Relaxed structures: I4/mcm TiSb2(110) on P63mc AlN(11-20)

2 cells of TiSb2(110) on 2 of AlN(11-20), with [1-1-1] along [1-100]; the film is strained by +2.1% and −4.2% in the plane and +1.0% along its normal. The learned potential PET-MAD placed the film on the substrate, for up to three pairs of terminations. DFT then relaxed up to 6 Å on each side of the interface, with the rest of the substrate held and the rest of the film rigid, and the same atoms of each slab alone.

The strained slab of I4/mcm TiSb2(110) alone (24 Sb and 12 Ti atoms), relaxed in r2SCAN+rVV10:
36
Lattice="0 5.3721 0 -9.9436 0 0 0 0 25.92" pbc="T T F"
Sb -2.041 0.676 6.443
Sb -7.027 3.357 6.443
Ti -7.021 0.674 7.521
Ti -2.049 3.358 7.521
Sb -9.506 2.016 7.747
Ti -4.535 2.016 7.663
Ti -9.507 4.702 7.67
Sb -4.534 4.702 7.704
Sb -2.769 1.914 9.898
Sb -6.303 2.121 9.897
Sb -7.735 4.601 9.899
Sb -1.338 4.806 9.898
Sb -9.511 2.017 11.409
Sb -4.539 4.703 11.419
Ti -4.537 2.018 12.238
Ti -9.509 4.704 12.238
Ti -7.025 0.676 12.287
Ti -2.053 3.362 12.287
Sb -2.051 0.674 13.201
Sb -7.023 3.36 13.201
Sb -5.283 0.577 14.648
Sb -8.762 0.768 14.646
Sb -0.311 3.263 14.648
Sb -3.791 3.454 14.646
Sb -2.051 0.675 16.145
Sb -7.023 3.361 16.145
Ti -7.022 0.673 16.973
Ti -4.54 2.023 17.014
Ti -2.05 3.359 16.973
Ti -9.511 4.709 17.014
Sb -9.491 2.024 18.082
Sb -4.519 4.71 18.082
Sb -2.846 1.974 19.392
Sb -6.242 2.077 19.389
Sb -7.818 4.66 19.392
Sb -1.27 4.763 19.389

The interface (48 Al, 48 N, 24 Sb and 12 Ti atoms), relaxed in r2SCAN+rVV10:
132
Lattice="0 5.3721 0 -9.9436 0 0 0 0 46.08" pbc="T T F"
N -6.837 0.896 6.933
N -1.865 0.896 6.933
N -9.321 4.478 6.934
N -4.349 4.478 6.934
Al -5.074 0.734 7.104
Al -0.103 0.734 7.104
Al -7.559 4.64 7.101
Al -2.587 4.64 7.101
Al -7.456 1.804 8.416
Al -2.484 1.804 8.416
Al -4.971 3.568 8.415
Al 0.001 3.568 8.415
N -9.352 1.79 8.454
N -4.381 1.79 8.454
N -6.867 3.582 8.452
N -1.895 3.582 8.452
N -6.881 0.905 10.009
Al -4.981 0.891 10.028
N -1.909 0.905 10.009
Al -0.009 0.891 10.028
N -9.366 4.468 10.009
Al -7.466 4.482 10.027
N -4.394 4.468 10.009
Al -2.494 4.482 10.027
N -9.361 1.79 11.562
Al -7.466 1.794 11.564
N -4.389 1.79 11.562
Al -2.494 1.794 11.564
N -6.876 3.582 11.561
Al -4.98 3.579 11.563
N -1.904 3.582 11.561
Al -0.009 3.579 11.563
N -6.878 0.895 13.11
Al -4.98 0.895 13.11
N -1.906 0.895 13.11
Al -0.008 0.895 13.11
N -9.364 4.477 13.11
Al -7.466 4.477 13.11
N -4.392 4.477 13.11
Al -2.494 4.477 13.11
N -9.364 1.791 14.661
Al -7.466 1.791 14.661
N -4.392 1.791 14.661
Al -2.494 1.791 14.661
N -6.878 3.581 14.661
Al -4.98 3.581 14.661
N -1.906 3.581 14.661
Al -0.008 3.581 14.661
N -6.878 0.895 16.212
Al -4.98 0.895 16.212
N -1.906 0.895 16.212
Al -0.008 0.895 16.212
N -9.364 4.477 16.212
Al -7.466 4.477 16.212
N -4.392 4.477 16.212
Al -2.494 4.477 16.212
N -9.364 1.791 17.763
Al -7.466 1.791 17.763
N -4.392 1.791 17.763
Al -2.494 1.791 17.763
N -6.878 3.581 17.763
Al -4.98 3.581 17.763
N -1.906 3.581 17.763
Al -0.008 3.581 17.763
N -6.87 0.894 19.307
Al -4.977 0.899 19.327
N -1.912 0.896 19.319
Al -0.011 0.891 19.303
N -9.366 4.477 19.304
Al -7.466 4.478 19.309
N -4.387 4.477 19.326
Al -2.493 4.474 19.325
N -9.36 1.783 20.829
N -6.878 3.584 20.842
Al -7.458 1.79 20.855
N -4.394 1.798 20.894
Al -2.502 1.794 20.871
Al -4.987 3.593 20.886
N -1.905 3.582 20.891
Al 0 3.57 20.851
N -6.846 0.873 22.411
N -1.918 0.895 22.425
Al -0.017 0.887 22.392
N -9.361 4.491 22.383
Al -7.462 4.471 22.422
Al -4.962 0.915 22.471
N -4.37 4.489 22.463
Al -2.488 4.479 22.454
N -9.389 1.795 23.834
Al -7.585 1.863 23.807
Al -9.904 3.505 23.863
N -6.877 3.52 23.858
Al -2.42 1.815 23.975
N -4.303 1.865 24.034
Al -5.093 3.581 23.953
N -1.834 3.59 24.021
Sb -4.752 0.472 25.793
Sb -2.008 4.929 25.834
Sb -8.965 4.018 26.403
Sb -7.58 1.416 26.474
Sb -0.813 1.516 27.808
Sb -5.788 3.88 27.83
Ti -0.876 4.13 28.639
Ti -5.79 1.263 28.678
Ti -3.323 2.678 28.781
Ti -8.304 5.365 28.764
Sb -3.34 5.365 29.547
Sb -8.316 2.683 29.664
Sb -0.136 0.108 31.105
Sb -1.58 2.607 31.07
Sb -5.095 2.757 31.084
Sb -6.546 5.249 31.108
Sb -8.316 2.675 32.533
Sb -3.345 5.361 32.533
Ti -3.343 2.676 33.447
Ti -8.315 5.362 33.447
Ti -5.83 1.335 33.496
Ti -0.859 4.021 33.496
Sb -0.855 1.335 34.405
Sb -5.827 4.021 34.405
Sb -4.074 1.228 35.825
Sb -7.583 1.447 35.821
Sb -9.046 3.914 35.825
Sb -2.612 4.133 35.821
Sb -0.853 1.34 37.691
Sb -5.824 4.027 37.691
Ti -5.833 1.34 38.089
Ti -0.862 4.026 38.089
Ti -3.342 2.682 38.161
Ti -8.314 5.368 38.161
Sb -8.313 2.681 39.206
Sb -3.341 5.367 39.206

The strained slab of I4/mcm TiSb2(110) alone (24 Sb and 12 Ti atoms), relaxed in r2SCAN+rVV10:
36
Lattice="0 5.3721 0 -9.9436 0 0 0 0 25.92" pbc="T T F"
Sb -4.165 1.301 6.505
Sb -7.519 1.367 6.508
Sb -9.136 3.987 6.505
Sb -2.547 4.053 6.508
Sb -0.86 1.333 7.9
Sb -5.832 4.019 7.9
Ti -5.838 1.333 8.924
Ti -3.351 2.674 8.947
Ti -0.866 4.019 8.924
Ti -8.323 5.36 8.947
Sb -8.324 2.674 9.754
Sb -3.352 5.361 9.754
Sb -0.132 0.092 11.288
Sb -1.6 2.571 11.288
Sb -5.103 2.779 11.288
Sb -6.572 5.257 11.288
Sb -8.325 2.674 12.712
Sb -3.353 5.36 12.712
Ti -3.351 2.675 13.626
Ti -8.323 5.361 13.626
Ti -5.839 1.333 13.675
Ti -0.867 4.019 13.675
Sb -0.863 1.334 14.584
Sb -5.835 4.02 14.584
Sb -4.082 1.227 16.004
Sb -7.591 1.446 15.999
Sb -9.054 3.913 16.004
Sb -2.62 4.132 15.999
Sb -0.861 1.339 17.869
Sb -5.832 4.025 17.869
Ti -5.841 1.339 18.267
Ti -3.35 2.681 18.339
Ti -0.87 4.025 18.267
Ti -8.322 5.367 18.339
Sb -8.321 2.68 19.384
Sb -3.349 5.366 19.384
